Relaxed crystal structures

InF3 (R-3c), relaxed in PBE:
{"group": "R-3c", "cell": {"a": 5.589, "c": 14.573}, "sites": [["In", "6b", 0, 0, 0], ["F", "18e", 0.3949, 0, 0.25]]}

Na3InF6 (P21/c), relaxed in PBE:
{"group": "P2_1/n", "cell": {"a": 5.739, "b": 5.935, "c": 8.378, "beta": 91.04}, "sites": [["In", "2a", 0, 0, 0], ["Na", "2d", 0, 0, 0.5], ["Na", "4e", 0.5129, 0.9484, 0.2341], ["F", "4e", 0.1282, 0.0786, 0.2317], ["F", "4e", 0.6942, 0.1776, 0.05], ["F", "4e", 0.1725, 0.2896, 0.9144]]}

InBF4 (I41/a), relaxed in PBE:
{"group": "I4_1/a", "origin": 2, "cell": {"a": 5.326, "c": 13.946}, "sites": [["B", "4a", 0, 0.25, 0.125], ["In", "4b", 0, 0.25, 0.625], ["F", "16f", 0.0271, 0.0333, 0.183]]}

RbBF4 (I41/amd), relaxed in PBE:
{"group": "I4_1/amd", "origin": 2, "cell": {"a": 5.298, "c": 13.83}, "sites": [["Rb", "4a", 0, 0.75, 0.125], ["B", "4b", 0, 0.25, 0.375], ["F", "16h", 0, 0.0306, 0.3165]]}

Li3InF6 (R3), relaxed in PBE:
{"group": "R3", "cell": {"a": 5.22, "c": 14.283}, "sites": [["In", "3a", 0, 0, 0], ["Li", "3a", 0, 0, 0.2886], ["Li", "3a", 0, 0, 0.5034], ["Li", "3a", 0, 0, 0.791], ["F", "9b", 0.3396, 0.3608, 0.0701], ["F", "9b", 0.687, 0.6906, 0.9033]]}

ScInF6 (R-3), relaxed in PBE:
{"group": "R-3", "cell": {"a": 5.779, "c": 14.291}, "sites": [["In", "3a", 0, 0, 0], ["Sc", "3b", 0, 0, 0.5], ["F", "18f", 0.2113, 0.339, 0.0847]]}

InZrF7 (P21), relaxed in PBE:
{"group": "P2_1", "cell": {"a": 5.855, "b": 5.625, "c": 8.04, "beta": 102}, "sites": [["Zr", "2a", 0.1623, 0.25, 0.1921], ["In", "2a", 0.3067, 0.2559, 0.7295], ["F", "2a", 0.3635, 0.2359, 0.9937], ["F", "2a", 0.2558, 0.2393, 0.4676], ["F", "2a", 0.4351, 0.4866, 0.2574], ["F", "2a", 0.3971, 0.9741, 0.2616], ["F", "2a", 0.9872, 0.5377, 0.2916], ["F", "2a", 0.8826, 0.078, 0.2668], ["F", "2a", 1.0288, -0.0618, 0.0118]]}

Be2InF7 (C2), relaxed in PBE:
{"group": "C2", "cell": {"a": 6.938, "b": 8.239, "c": 4.81, "beta": 102.24}, "sites": [["In", "2a", 0, 0.309, 0], ["Be", "4c", 0.19, -0.0465, 0.4142], ["F", "2b", 0, -0.1144, 0.5], ["F", "4c", 0.3528, 0.9745, 0.6941], ["F", "4c", 0.1436, 0.1227, 0.2648], ["F", "4c", 0.2626, 0.8324, 0.2063]]}

ScInF6 (P-31c), relaxed in PBE:
{"group": "P-31c", "cell": {"a": 5.355, "c": 9.806}, "sites": [["In", "2b", 0, 0, 0], ["Sc", "2c", "1/3", "2/3", 0.25], ["F", "12i", 0.2892, 0.3422, 0.1257]]}

InAlF6 (R-3), relaxed in PBE:
{"group": "R-3", "cell": {"a": 5.29, "c": 13.579}, "sites": [["In", "3a", 0, 0, 0], ["Al", "3b", 0, 0, 0.5], ["F", "18f", 0.2734, 0.3589, 0.0891]]}

K3InF6 (P21/c), relaxed in PBE:
{"group": "P2_1/n", "cell": {"a": 6.317, "b": 6.561, "c": 9.022, "beta": 90.36}, "sites": [["In", "2a", 0, 0, 0], ["K", "2d", 0, 0, 0.5], ["K", "4e", 0.5156, 0.9491, 0.2455], ["F", "4e", 0.1083, 0.0545, 0.2188], ["F", "4e", 0.7293, 0.1764, 0.0467], ["F", "4e", 0.1679, 0.2629, 0.9306]]}
